Relaxed surfaces of RuV4Au2 (I4/mmm)

Miller indices refer to the conventional cell with roughly a = 3.0 Å, c = 22.3 Å. A slab's termination, or an adsorbate's site, needn't be the most stable one. Unless it was free, the lattice is the bulk crystal's, which may come from another functional.

A (001) slab (2 Au, 1 Ru and 4 V atoms), relaxed in r2SCAN:
7
Lattice="3.0324 0 0 0 3.0324 0 0 0 23.6814" pbc="T T F"
Au 0 0 7.202
V 1.516 1.516 8.912
V 0 0 10.345
Ru 1.516 1.516 11.84
V 0 0 13.337
V 1.516 1.516 14.769
Au 0 0 16.479
